Relaxed point defects in Cd3Al2Si3O12 (Ia-3d)

Each is one defect in a periodic cell, named by the atoms that it adds and removes. Nearby atoms may have rearranged, and its site needn't be the most stable one. Unless it was free, the lattice is the bulk crystal's, which may come from another functional.

One interstitial Al atom (Al9Cd12O48Si12, charge +3), loosely relaxed in r2SCAN:
81
Lattice="5.9119 5.9119 -5.9119 5.9119 5.9119 5.9119 5.9119 -5.9119 -5.9119" pbc="T T T"
O 11.582 0.563 -9.979
Si 10.377 0.041 -8.858
Al 8.812 2.973 -8.804
O 12.936 2.394 -8.626
O 9.338 1.199 -8.339
Si 11.814 2.916 -7.422
O 8.275 3.465 -7.028
O 7.67 -0.47 -6.443
O 11.295 1.758 -6.383
O 12.418 4.07 -6.422
O 6.476 -4.066 -6.155
Si 8.828 -1.509 -5.923
Al 11.759 -0.016 -5.857
Cd 8.857 1.479 -5.903
Cd 14.781 4.433 -5.914
Si 8.878 4.466 -5.874
Al 11.881 5.847 -5.93
O 6.437 1.783 -5.483
O 7.756 5.669 -5.351
O 13.608 6.341 -5.389
O 9.982 -0.509 -5.32
O 8.305 -2.713 -4.802
O 14.257 2.526 -4.741
O 9.397 3.428 -4.715
Cd 5.518 -2.563 -4.433
Si 5.927 2.947 -4.444
Cd 11.836 2.945 -4.436
O 6.372 -0.488 -4.163
O 11.354 5.382 -4.157
O 12.254 0.525 -4.13
O 15.29 4.798 -3.551
O 8.438 1.173 -3.483
O 9.11 7.022 -3.521
O 4.751 2.445 -3.408
O 7.118 3.445 -3.416
O 12.996 8.344 -3.387
Si 7.399 0.01 -2.973
Cd 10.347 0 -2.958
Cd 4.435 0.06 -3.018
Al 14.797 3.022 -3.014
Si 10.315 5.902 -2.998
Cd 13.302 5.924 -2.968
Al 8.933 2.9 -2.942
Cd 7.389 5.518 -2.563
O 8.414 -1.19 -2.481
O 2.498 1.207 -2.469
O 13.023 3.487 -2.488
O 4.687 -2.412 -2.447
O 10.71 2.364 -2.449
O 9.38 4.686 -2.414
O 6.364 0.511 -1.795
O 11.315 6.505 -1.844
O 5.401 5.369 -1.731
Cd 5.973 2.896 -1.48
Cd 11.824 8.867 -1.479
Si 11.865 2.966 -1.449
O 8.358 2.505 -1.165
O 3.499 3.467 -1.228
O 9.344 8.412 -1.193
O 4.182 -0.51 -0.545
O 10.06 0.456 -0.477
O 11.282 4.182 -0.513
O 7.662 6.371 -0.49
Cd 3.35 1.478 -0.395
Al 11.809 5.968 -0.066
Si 8.859 1.469 0.014
Si 8.854 7.398 0.008
Cd 8.808 4.434 0.059
O 6.423 4.119 0.449
O 5.425 1.75 0.456
O 10.031 6.362 0.509
O 11.348 10.059 0.454
O 9.356 2.498 1.204
Al 1.478 1.477 1.477
Si 5.922 2.941 1.485
O 8.417 4.749 2.444
O 4.721 3.431 2.499
Si 7.382 5.927 2.944
Al 3.007 3.008 3.005
O 6.367 5.436 4.144
Al 5.862 5.861 5.858

One interstitial Al atom (Al9Cd12O48Si12, charge +2, atomic moments summing to 0.6 μB), relaxed in r2SCAN:
81
Lattice="5.9119 5.9119 -5.9119 5.9119 5.9119 5.9119 5.9119 -5.9119 -5.9119" pbc="T T T"
O 11.562 0.563 -9.992
Si 10.374 0.041 -8.863
Al 8.814 2.971 -8.805
O 12.948 2.396 -8.606
O 9.334 1.199 -8.341
Si 11.817 2.916 -7.419
O 8.276 3.459 -7.03
O 7.671 -0.465 -6.441
O 11.296 1.759 -6.379
O 12.418 4.072 -6.417
O 6.474 -4.078 -6.176
Si 8.828 -1.505 -5.919
Al 11.759 -0.014 -5.859
Cd 8.859 1.478 -5.906
Cd 14.782 4.434 -5.914
Si 8.875 4.461 -5.874
Al 11.879 5.847 -5.928
O 6.436 1.783 -5.486
O 7.745 5.648 -5.355
O 13.609 6.34 -5.39
O 9.985 -0.504 -5.32
O 8.306 -2.692 -4.79
O 14.257 2.529 -4.741
O 9.397 3.421 -4.717
Cd 5.527 -2.571 -4.435
Si 5.927 2.945 -4.445
Cd 11.833 2.948 -4.435
O 6.371 -0.476 -4.164
O 11.36 5.384 -4.155
O 12.252 0.525 -4.13
O 15.285 4.796 -3.55
O 8.441 1.172 -3.482
O 9.131 7.034 -3.518
O 4.745 2.448 -3.413
O 7.12 3.432 -3.418
O 12.996 8.345 -3.385
Si 7.399 0.011 -2.972
Cd 10.346 -0.001 -2.956
Cd 4.435 0.056 -3.013
Al 14.795 3.022 -3.012
Si 10.32 5.905 -2.998
Cd 13.303 5.921 -2.966
Al 8.933 2.901 -2.944
Cd 7.39 5.525 -2.571
O 8.414 -1.188 -2.478
O 2.496 1.207 -2.482
O 10.708 2.363 -2.454
O 13.022 3.485 -2.492
O 4.682 -2.417 -2.435
O 9.392 4.681 -2.421
O 6.368 0.508 -1.79
O 11.32 6.505 -1.841
O 5.39 5.375 -1.727
Cd 5.969 2.9 -1.48
Si 11.865 2.962 -1.453
Cd 11.823 8.868 -1.479
O 8.361 2.5 -1.169
O 3.493 3.479 -1.232
O 9.347 8.414 -1.19
O 4.187 -0.523 -0.539
O 10.058 0.456 -0.48
O 11.287 4.186 -0.525
O 7.661 6.373 -0.477
Cd 3.343 1.478 -0.388
Al 11.81 5.966 -0.066
Si 8.858 1.469 0.013
Si 8.854 7.4 0.009
Cd 8.812 4.434 0.054
O 5.437 1.749 0.458
O 6.42 4.124 0.455
O 10.035 6.368 0.506
O 11.345 10.057 0.453
O 9.344 2.498 1.205
Al 1.48 1.476 1.477
Si 5.923 2.942 1.485
O 8.412 4.746 2.447
O 4.723 3.434 2.499
Si 7.381 5.927 2.944
Al 3.008 3.009 3.007
O 6.366 5.433 4.142
Al 5.861 5.86 5.858

One interstitial Si atom (Al8Cd12O48Si13, charge +4), loosely relaxed in r2SCAN:
81
Lattice="5.9119 5.9119 -5.9119 5.9119 5.9119 5.9119 5.9119 -5.9119 -5.9119" pbc="T T T"
O 11.497 0.759 -10.072
Si 10.354 1.548 -9.341
O 10.597 3.009 -8.559
O 13.039 2.464 -8.482
Si 10.059 -0.862 -8.229
O 9.486 0.734 -8.212
Si 11.912 2.865 -7.38
O 9.432 -2.05 -7.22
O 8.327 3.416 -7.087
O 12.282 4.127 -6.457
O 6.481 -4.08 -6.406
O 7.659 -0.37 -6.351
O 11.35 1.707 -6.408
Cd 14.796 4.408 -5.976
Si 8.878 4.471 -5.924
Si 8.874 -1.311 -5.824
Cd 8.796 1.545 -5.784
O 10.087 -0.342 -5.368
O 6.403 1.825 -5.442
O 7.724 5.503 -5.387
O 13.55 6.314 -5.403
O 8.508 -2.509 -4.809
O 14.165 2.463 -4.822
O 9.419 3.439 -4.767
Cd 6.323 -2.697 -4.575
Cd 11.752 2.979 -4.469
Si 5.918 3.018 -4.415
O 11.315 5.394 -4.197
O 6.35 -0.5 -4.099
O 12.285 0.609 -4.126
O 15.141 4.615 -3.63
O 9.319 7.105 -3.499
O 8.427 1.202 -3.443
O 4.721 2.528 -3.364
O 7.129 3.48 -3.406
O 12.939 8.335 -3.382
Al 14.643 2.884 -3.138
Cd 4.469 0.204 -3.008
Al 8.902 2.985 -2.972
Cd 7.41 5.878 -2.995
Si 10.334 5.924 -2.983
Cd 13.216 5.88 -3.044
Si 7.41 0.021 -2.934
Cd 10.366 0.029 -2.942
Al 8.931 8.86 -2.943
O 8.431 -1.172 -2.455
O 10.637 2.423 -2.519
O 12.974 3.531 -2.537
O 2.51 1.263 -2.38
O 9.337 4.737 -2.441
O 6.382 0.562 -1.772
O 5.64 5.174 -1.767
O 11.379 6.441 -1.812
Si 11.801 2.981 -1.514
Cd 6.133 2.858 -1.442
Cd 11.718 8.873 -1.426
O 9.413 8.417 -1.187
O 8.418 2.541 -1.071
O 4.121 -0.464 -0.66
O 7.719 6.334 -0.587
O 10.062 0.456 -0.482
O 11.264 4.144 -0.45
Cd 8.93 4.473 -0.086
Al 0.056 0.043 -0.037
Al 5.862 -0.017 -0.041
Si 8.82 1.38 -0.019
Cd 2.996 1.483 -0.022
Al 11.789 5.983 -0.02
Si 8.862 7.373 -0.049
Al 6.001 5.902 0.05
O 5.326 1.817 0.421
O 6.49 4.137 0.524
O 10.044 6.391 0.534
O 11.328 10.134 0.495
O 9.322 2.246 1.401
Si 5.853 2.975 1.479
O 8.455 4.909 2.377
O 4.738 3.531 2.534
Al 8.494 3.3 2.991
Si 7.372 6.033 2.967
O 6.403 5.406 4.122

One interstitial Si atom (Al8Cd12O48Si13, charge +3, atomic moments summing to 0.6 μB), loosely relaxed in r2SCAN:
81
Lattice="5.9119 5.9119 -5.9119 5.9119 5.9119 5.9119 5.9119 -5.9119 -5.9119" pbc="T T T"
O 11.494 0.709 -10.074
Si 10.379 1.555 -9.358
O 13.035 2.456 -8.459
O 10.571 3.006 -8.523
Si 10.07 -0.862 -8.237
O 9.511 0.735 -8.219
Si 11.903 2.865 -7.369
O 9.431 -2.048 -7.224
O 8.316 3.429 -7.078
O 6.474 -4.087 -6.422
O 7.664 -0.366 -6.361
O 11.354 1.703 -6.392
O 12.277 4.128 -6.448
Cd 14.792 4.407 -5.975
Si 8.876 4.477 -5.917
Si 8.872 -1.311 -5.826
Cd 8.803 1.55 -5.796
O 10.087 -0.346 -5.366
O 6.409 1.829 -5.446
O 7.721 5.506 -5.386
O 13.547 6.312 -5.407
O 8.499 -2.503 -4.805
O 14.168 2.456 -4.825
O 9.417 3.444 -4.763
Cd 6.294 -2.682 -4.575
Cd 11.754 2.982 -4.468
Si 5.919 3.017 -4.417
O 11.315 5.396 -4.192
O 6.364 -0.471 -4.115
O 12.28 0.606 -4.124
O 15.148 4.606 -3.634
O 9.316 7.109 -3.497
O 8.434 1.208 -3.441
O 4.722 2.522 -3.37
O 7.13 3.479 -3.409
O 12.941 8.342 -3.376
Al 14.649 2.879 -3.142
Cd 4.469 0.182 -3.012
Al 8.902 2.988 -2.97
Cd 7.407 5.883 -2.991
Si 10.332 5.928 -2.982
Cd 13.227 5.89 -3.039
Si 7.412 0.028 -2.938
Cd 10.362 0.027 -2.941
Al 8.92 8.862 -2.945
O 8.425 -1.172 -2.458
O 10.637 2.428 -2.523
O 12.981 3.523 -2.549
O 2.507 1.26 -2.387
O 9.333 4.741 -2.443
O 6.388 0.558 -1.769
O 5.647 5.164 -1.753
O 11.374 6.456 -1.816
Si 11.807 2.983 -1.521
Cd 6.127 2.852 -1.442
Cd 11.718 8.877 -1.429
O 9.407 8.417 -1.191
O 8.417 2.535 -1.078
O 4.122 -0.461 -0.648
O 7.722 6.324 -0.58
O 10.059 0.453 -0.488
O 11.277 4.169 -0.49
Cd 8.951 4.463 -0.063
Si 8.863 7.368 -0.052
Al 0.053 0.043 -0.036
Al 5.86 -0.016 -0.036
Si 8.819 1.378 -0.02
Cd 2.989 1.491 -0.027
Al 11.796 5.99 -0.029
Al 6.002 5.895 0.054
O 5.333 1.812 0.431
O 6.486 4.135 0.529
O 10.053 6.4 0.526
O 11.328 10.128 0.489
O 9.313 2.234 1.402
Si 5.854 2.975 1.484
O 8.442 4.903 2.384
O 4.73 3.529 2.531
Al 8.505 3.295 3.002
Si 7.368 6.03 2.969
O 6.395 5.409 4.124

O in place of one Cd atom (Al8Cd11O49Si12, charge -2), loosely relaxed in r2SCAN:
80
Lattice="5.9119 5.9119 -5.9119 5.9119 5.9119 5.9119 5.9119 -5.9119 -5.9119" pbc="T T T"
O 11.46 0.913 -10.464
O 9.345 -1.188 -9.325
O 11.813 0.173 -9.267
Al 8.899 2.928 -8.888
Si 10.364 -0.135 -8.582
O 13.03 2.52 -8.38
O 9.361 1.139 -8.324
Si 11.836 2.937 -7.396
O 8.379 3.358 -7.11
O 7.715 -0.442 -6.43
O 11.288 1.751 -6.378
O 12.328 4.118 -6.34
Si 8.885 4.428 -5.962
Si 8.865 -1.49 -5.862
Cd 8.876 1.472 -5.875
Cd 14.827 4.433 -5.909
Al 11.825 5.902 -5.91
O 6.415 1.807 -5.479
O 7.706 5.438 -5.534
O 13.634 6.333 -5.393
O 9.992 -0.462 -5.223
O 9.404 3.423 -4.766
O 8.318 -2.495 -4.686
O 14.277 2.535 -4.736
Cd 11.805 2.967 -4.461
Cd 6.018 -2.873 -4.44
Si 5.914 2.993 -4.426
O 6.379 -0.498 -4.135
O 12.268 0.566 -4.105
O 11.348 5.408 -4.138
O 8.418 1.188 -3.49
O 9.35 7.113 -3.51
O 4.737 2.444 -3.401
O 7.092 3.421 -3.412
O 13.009 8.288 -3.372
Cd 4.449 -0.001 -2.956
Al 8.84 3.028 -2.976
Si 10.277 5.912 -2.957
Cd 13.296 5.913 -2.981
Si 7.412 0.01 -2.949
Cd 10.34 0.017 -2.948
Al 2.952 2.942 -2.937
Al 8.854 8.806 -2.922
O 12.99 3.541 -2.583
O 4.746 -2.445 -2.515
O 2.526 1.156 -2.48
O 10.635 2.457 -2.549
O 8.438 -1.156 -2.409
O 9.353 4.713 -2.394
O 6.374 0.515 -1.777
O 11.364 6.421 -1.787
Cd 5.969 2.977 -1.47
Si 11.834 2.978 -1.549
Cd 11.818 8.847 -1.47
O 5.221 5.127 -1.418
O 8.328 2.489 -1.193
O 3.377 3.329 -1.112
O 9.42 8.399 -1.15
O 12.432 1.764 -0.679
O 4.155 -0.453 -0.565
O 10.042 0.465 -0.614
O 11.342 4.115 -0.455
O 7.681 6.362 -0.424
Cd 8.856 4.447 -0.092
Si 8.882 1.475 -0.021
Al 11.821 5.926 -0.018
Si 8.862 7.378 0.018
Cd 2.932 1.447 0.123
Al 5.939 5.887 0.067
O 5.431 1.791 0.434
O 10.054 6.356 0.539
O 11.295 10.09 0.459
O 6.488 4.13 0.568
O 9.343 2.528 1.147
Si 5.926 2.931 1.517
O 8.44 4.722 2.429
O 4.743 3.45 2.531
Si 7.409 5.896 2.928
O 6.365 5.306 4.057
Al 6.003 5.923 5.775

O in place of one Cd atom (Al8Cd11O49Si12, charge -4), loosely relaxed in r2SCAN:
80
Lattice="5.9119 5.9119 -5.9119 5.9119 5.9119 5.9119 5.9119 -5.9119 -5.9119" pbc="T T T"
O 11.254 0.574 -10.131
Si 10.472 -0.044 -8.739
O 9.331 1.271 -8.572
O 13.028 2.526 -8.434
Si 11.86 3.004 -7.433
O 10.006 -0.378 -7.068
O 8.386 3.385 -7.129
O 7.648 -0.473 -6.451
O 6.452 -4.16 -6.427
O 11.321 1.807 -6.445
O 12.362 4.139 -6.34
Al 11.791 -0.014 -6.208
Si 9.016 -1.366 -5.996
Cd 8.935 1.42 -5.965
Si 8.891 4.423 -5.95
Al 5.936 -0.029 -5.932
Cd 14.842 4.457 -5.876
Al 5.948 5.902 -5.842
O 6.453 1.767 -5.55
O 7.717 5.431 -5.475
O 13.65 6.381 -5.397
O 9.919 -0.475 -4.898
O 8.357 -2.487 -4.795
O 9.455 3.383 -4.797
O 14.307 2.542 -4.729
Si 5.953 2.927 -4.49
Cd 11.861 2.896 -4.457
Cd 5.973 -3.089 -4.443
O 6.379 -0.499 -4.133
O 12.291 0.599 -4.116
O 11.412 5.412 -4.143
O 8.415 1.2 -3.455
O 4.784 2.389 -3.457
O 7.145 3.379 -3.531
O 15.306 4.687 -3.486
O 9.367 7.108 -3.524
Cd 4.457 0.007 -2.971
Si 7.425 0.004 -2.965
Al 8.86 2.997 -3.01
Si 10.313 5.914 -2.987
Cd 10.377 0.04 -2.876
Al 3.006 2.948 -2.936
Cd 13.387 5.915 -2.929
O 4.77 -2.36 -2.54
O 2.541 1.157 -2.464
O 10.662 2.444 -2.517
O 13.017 3.478 -2.525
O 9.386 4.698 -2.455
O 8.427 -1.17 -2.402
O 6.046 5.394 -2.122
O 6.381 0.506 -1.785
O 11.376 6.419 -1.808
Cd 5.954 3.104 -1.578
Si 11.843 2.959 -1.494
Cd 11.857 8.848 -1.529
O 8.317 2.511 -1.216
O 9.41 8.431 -1.171
O 3.49 3.233 -1.143
O 10.049 0.479 -0.589
O 4.162 -0.454 -0.539
O 11.315 4.102 -0.442
O 7.714 6.404 -0.41
Cd 8.838 4.5 -0.17
Al 5.937 0.024 -0.005
Si 8.89 1.514 -0.034
Si 8.893 7.407 0.007
Cd 2.942 1.463 0.101
O 5.448 1.803 0.391
O 6.352 4.188 0.416
O 11.314 10.017 0.405
O 10.083 6.376 0.513
O 9.397 2.634 1.054
Si 5.9 2.98 1.437
O 7.11 2.479 2.43
O 8.427 4.754 2.39
O 4.761 3.417 2.526
Al 2.952 2.939 2.902
Al 8.9 2.982 2.867
Si 7.396 5.926 2.922
O 6.392 5.359 4.11

O in place of one Cd atom (Al8Cd11O49Si12, charge -1, atomic moments summing to 0.9 μB), loosely relaxed in r2SCAN:
80
Lattice="5.9119 5.9119 -5.9119 5.9119 5.9119 5.9119 5.9119 -5.9119 -5.9119" pbc="T T T"
O 11.396 0.823 -10.477
O 9.356 -1.177 -9.316
O 11.767 0.201 -9.334
Si 10.303 -0.128 -8.514
O 12.993 2.484 -8.424
O 9.351 1.157 -8.302
Si 11.826 2.936 -7.397
O 8.372 3.37 -7.108
O 6.505 -4.129 -6.497
O 7.709 -0.442 -6.434
O 11.283 1.754 -6.381
O 12.341 4.111 -6.352
Si 8.893 4.427 -5.956
Si 8.859 -1.488 -5.864
Cd 8.858 1.478 -5.855
Cd 14.815 4.431 -5.917
Al 11.828 5.896 -5.908
O 6.419 1.807 -5.477
O 7.715 5.45 -5.531
O 13.643 6.33 -5.385
O 9.999 -0.461 -5.252
O 9.404 3.421 -4.758
O 8.31 -2.498 -4.693
O 14.281 2.539 -4.73
Cd 11.804 2.968 -4.453
Cd 5.998 -2.817 -4.443
Si 5.918 2.987 -4.424
O 6.381 -0.49 -4.133
O 12.268 0.572 -4.116
O 11.349 5.397 -4.136
O 8.425 1.188 -3.479
O 9.336 7.101 -3.511
O 4.739 2.444 -3.398
O 7.092 3.43 -3.41
O 13.016 8.298 -3.379
Al 2.977 -2.959 -2.969
Cd 4.448 0.015 -2.954
Cd 10.33 -0.002 -2.974
Al 8.847 3.029 -2.967
Si 10.271 5.906 -2.959
Cd 13.277 5.915 -2.98
Si 7.413 0.011 -2.942
Al 2.956 2.937 -2.932
Al 8.85 8.789 -2.932
O 12.997 3.524 -2.558
O 4.745 -2.439 -2.525
O 2.512 1.163 -2.457
O 10.647 2.434 -2.531
O 8.431 -1.168 -2.407
O 9.35 4.707 -2.393
O 6.376 0.516 -1.773
O 11.355 6.426 -1.79
Cd 5.977 2.96 -1.467
Si 11.831 2.978 -1.531
O 5.288 5.157 -1.454
Cd 11.804 8.821 -1.479
O 8.342 2.481 -1.177
O 9.397 8.403 -1.156
O 3.404 3.348 -1.115
O 4.162 -0.458 -0.563
O 10.077 0.461 -0.557
O 11.333 4.124 -0.452
O 7.683 6.369 -0.436
Cd 8.859 4.454 -0.096
Si 8.885 1.477 -0.002
Al 11.815 5.935 -0.021
Si 8.861 7.38 0.021
Cd 2.984 1.451 0.118
Al 5.957 5.894 0.067
O 5.434 1.783 0.438
O 10.055 6.363 0.541
O 11.311 10.088 0.451
O 6.487 4.127 0.554
O 9.378 2.521 1.162
Si 5.926 2.933 1.511
O 8.449 4.732 2.409
O 4.74 3.448 2.525
Si 7.42 5.905 2.903
O 6.368 5.311 4.024
Al 6.052 5.877 5.706

O in place of one Cd atom (Al8Cd11O49Si12, charge -3, atomic moments summing to 0.9 μB), loosely relaxed in r2SCAN:
80
Lattice="5.9119 5.9119 -5.9119 5.9119 5.9119 5.9119 5.9119 -5.9119 -5.9119" pbc="T T T"
O 11.363 0.515 -10.07
Si 10.364 -0.016 -8.84
O 9.307 1.294 -8.751
O 13.033 2.524 -8.43
Si 11.853 2.974 -7.422
O 9.606 -0.32 -7.287
O 8.4 3.371 -7.128
O 6.467 -4.14 -6.396
O 11.302 1.783 -6.416
O 12.367 4.132 -6.352
O 7.635 -0.478 -6.32
Si 9.006 -1.408 -6.01
Si 8.904 4.427 -5.96
Al 5.911 -0.02 -5.906
Cd 8.901 1.453 -5.923
Cd 14.836 4.454 -5.907
Al 5.961 5.901 -5.847
O 6.452 1.768 -5.513
O 7.733 5.438 -5.496
O 13.647 6.394 -5.409
O 10.166 -0.514 -5.142
O 8.412 -2.456 -4.777
O 9.449 3.396 -4.788
O 14.277 2.518 -4.74
Si 5.95 2.943 -4.47
Cd 5.965 -3.068 -4.432
Cd 11.862 2.958 -4.449
O 6.345 -0.517 -4.103
O 12.319 0.586 -4.132
O 11.407 5.407 -4.148
O 15.286 4.676 -3.599
O 8.443 1.166 -3.532
O 7.126 3.409 -3.474
O 9.379 7.115 -3.518
O 4.775 2.398 -3.449
O 13.022 8.38 -3.44
Si 7.422 0.001 -2.974
Al 3.006 2.948 -2.962
Al 8.871 2.999 -3.013
Si 10.319 5.916 -2.983
Cd 13.352 5.929 -2.957
Cd 4.456 0.013 -2.95
Cd 10.376 0.003 -2.937
O 4.765 -2.389 -2.53
O 10.69 2.427 -2.531
O 13.034 3.508 -2.503
O 9.39 4.698 -2.456
O 8.453 -1.155 -2.42
O 2.532 1.178 -2.449
O 6.403 0.528 -1.786
O 5.683 5.349 -1.842
O 11.389 6.414 -1.801
Cd 5.968 3.015 -1.527
Si 11.852 2.962 -1.486
Cd 11.859 8.845 -1.509
O 8.339 2.474 -1.262
O 3.526 3.239 -1.156
O 9.42 8.434 -1.173
O 4.178 -0.454 -0.553
O 10.073 0.477 -0.552
O 7.721 6.398 -0.465
O 11.317 4.11 -0.446
Cd 8.867 4.49 -0.196
Al 5.947 0.022 -0.008
Si 8.898 1.515 -0.046
Al 5.978 5.923 -0.022
Si 8.891 7.405 -0.003
Cd 2.955 1.466 0.11
O 5.442 1.802 0.415
O 11.337 10.018 0.401
O 6.493 4.14 0.451
O 10.072 6.375 0.514
O 9.4 2.666 1.017
Si 5.929 2.973 1.459
O 8.438 4.77 2.417
O 4.777 3.452 2.527
Al 8.893 3.013 2.848
Al 2.966 2.932 2.915
Si 7.409 5.934 2.944
O 6.377 5.387 4.103

O in place of one Cd atom (Al8Cd11O49Si12, charge +1, atomic moments summing to 0.9 μB), loosely relaxed in r2SCAN:
80
Lattice="5.9119 5.9119 -5.9119 5.9119 5.9119 5.9119 5.9119 -5.9119 -5.9119" pbc="T T T"
O 11.281 0.655 -10.175
Si 10.327 0.048 -9.058
O 13.023 2.503 -8.433
O 9.366 1.153 -8.346
Si 11.843 2.943 -7.401
O 8.371 3.375 -7.089
O 6.484 -4.115 -6.393
O 7.718 -0.421 -6.426
O 11.334 1.727 -6.409
O 12.341 4.111 -6.341
Cd 14.745 4.455 -5.959
Al 5.932 -5.872 -5.925
Si 8.901 -1.469 -5.946
Al 5.928 0.013 -5.901
Cd 8.916 1.488 -5.912
Si 8.851 4.436 -5.913
Al 11.81 5.881 -5.877
O 10.122 -0.442 -5.529
O 7.667 5.437 -5.451
O 6.462 1.851 -5.421
O 13.604 6.374 -5.391
O 8.386 -2.475 -4.751
O 14.277 2.529 -4.732
O 9.354 3.416 -4.709
Si 5.801 2.992 -4.482
Cd 5.951 -2.975 -4.433
Cd 11.852 2.955 -4.44
O 6.367 -0.496 -4.129
O 12.259 0.544 -4.084
O 11.373 5.373 -4.106
O 8.366 1.263 -3.474
O 15.224 4.744 -3.525
O 9.363 7.109 -3.491
O 4.752 2.451 -3.374
O 13.004 8.339 -3.39
O 7.013 3.628 -3.329
Al 2.968 -2.95 -2.963
Si 7.383 0.034 -2.958
Al 14.772 2.961 -2.951
Al 8.862 8.852 -2.958
Cd 4.426 -0.038 -2.949
Cd 10.339 0.017 -2.938
Al 8.975 2.994 -2.907
O 6.84 5.064 -2.903
Si 10.341 5.924 -2.932
Cd 13.298 5.92 -2.938
O 4.747 -2.429 -2.507
O 8.437 -1.127 -2.454
O 10.692 2.432 -2.506
O 13.016 3.519 -2.51
O 2.519 1.18 -2.431
O 9.396 4.724 -2.371
O 5.623 5.228 -2.056
O 6.351 0.514 -1.762
O 11.386 6.47 -1.762
Si 11.86 2.979 -1.475
Cd 11.845 8.892 -1.481
Cd 5.883 2.787 -1.402
O 8.324 2.527 -1.193
O 3.509 3.405 -1.197
O 9.401 8.43 -1.17
O 10.028 0.484 -0.588
O 4.134 -0.46 -0.513
O 11.322 4.137 -0.436
O 7.715 6.36 -0.442
Si 8.862 1.496 -0.017
Cd 8.885 4.464 -0.032
Si 8.881 7.395 0.011
Cd 2.917 1.452 0.067
Al 6.02 5.931 0.083
O 6.439 4.112 0.434
O 5.369 1.755 0.515
O 10.083 6.401 0.545
O 11.236 10.091 0.452
O 9.359 2.537 1.157
Si 5.919 2.961 1.499
O 8.408 4.739 2.437
O 4.742 3.51 2.511
Si 7.397 5.915 2.983
O 6.351 5.376 4.13

O in place of one Al atom (Al7Cd12O49Si12, charge +1, atomic moments summing to 1.8 μB), loosely relaxed in r2SCAN:
80
Lattice="5.9119 5.9119 -5.9119 5.9119 5.9119 5.9119 5.9119 -5.9119 -5.9119" pbc="T T T"
O 11.2 0.668 -10.084
Si 10.225 -0.05 -8.806
O 12.996 2.414 -8.461
O 9.276 1.164 -8.321
Si 11.833 2.94 -7.416
O 8.369 3.408 -7.075
O 7.686 -0.474 -6.447
O 11.305 1.76 -6.407
O 12.356 4.116 -6.382
O 6.557 -3.855 -6.324
Si 8.875 -1.495 -5.926
Cd 8.859 1.462 -5.903
Si 8.919 4.403 -5.879
Cd 14.716 4.383 -5.932
Al 11.797 5.905 -5.911
O 10.063 -0.451 -5.458
O 6.476 1.761 -5.459
O 17.157 6.124 -5.523
O 13.603 6.349 -5.362
O 7.793 5.378 -5.247
O 8.383 -2.481 -4.719
O 14.256 2.479 -4.748
O 9.46 3.331 -4.736
Cd 5.983 -2.803 -4.454
Cd 11.817 2.932 -4.467
Si 5.891 2.853 -4.374
O 12.301 0.547 -4.199
O 6.388 -0.506 -4.126
O 11.355 5.374 -4.146
O 8.468 1.149 -3.461
O 15.205 4.708 -3.506
O 9.317 7.087 -3.497
O 7.076 3.419 -3.387
O 13.009 8.364 -3.404
O 4.731 2.334 -3.327
Cd 7.406 5.873 -3.052
Cd 10.392 -0.029 -3.007
Al 8.894 2.935 -2.959
Si 10.337 5.917 -2.971
Cd 13.247 5.933 -2.953
Al 8.893 8.849 -2.964
Al 2.953 -2.918 -2.931
Cd 4.446 -0.008 -2.924
Si 7.417 -0.004 -2.934
O 12.981 3.548 -2.59
O 4.751 -2.442 -2.533
O 10.662 2.392 -2.474
O 8.453 -1.17 -2.391
O 2.472 1.181 -2.434
O 9.324 4.719 -2.445
O 5.496 5.414 -1.885
O 6.397 0.52 -1.761
O 11.36 6.461 -1.799
Cd 5.884 2.921 -1.452
Si 11.831 3.044 -1.53
Cd 11.879 9.034 -1.444
O 8.353 2.482 -1.158
O 3.47 3.396 -1.195
O 9.383 8.402 -1.201
O 4.146 -0.465 -0.556
O 7.707 6.351 -0.568
O 11.239 4.205 -0.504
O 10.029 0.473 -0.383
Cd 2.82 1.415 -0.021
Cd 8.88 4.467 -0.018
Al 5.934 5.915 -0.044
Al 11.82 5.95 -0.026
Si 8.877 7.384 -0.024
Si 8.765 1.569 0.108
O 6.441 4.127 0.428
O 5.4 1.775 0.463
O 10.06 6.386 0.527
O 11.088 9.812 0.508
O 9.39 2.549 1.215
Si 5.91 2.96 1.482
O 8.469 4.755 2.382
O 4.744 3.494 2.504
Si 7.414 5.912 2.893
Al 8.845 8.834 2.949
O 6.361 5.346 3.987
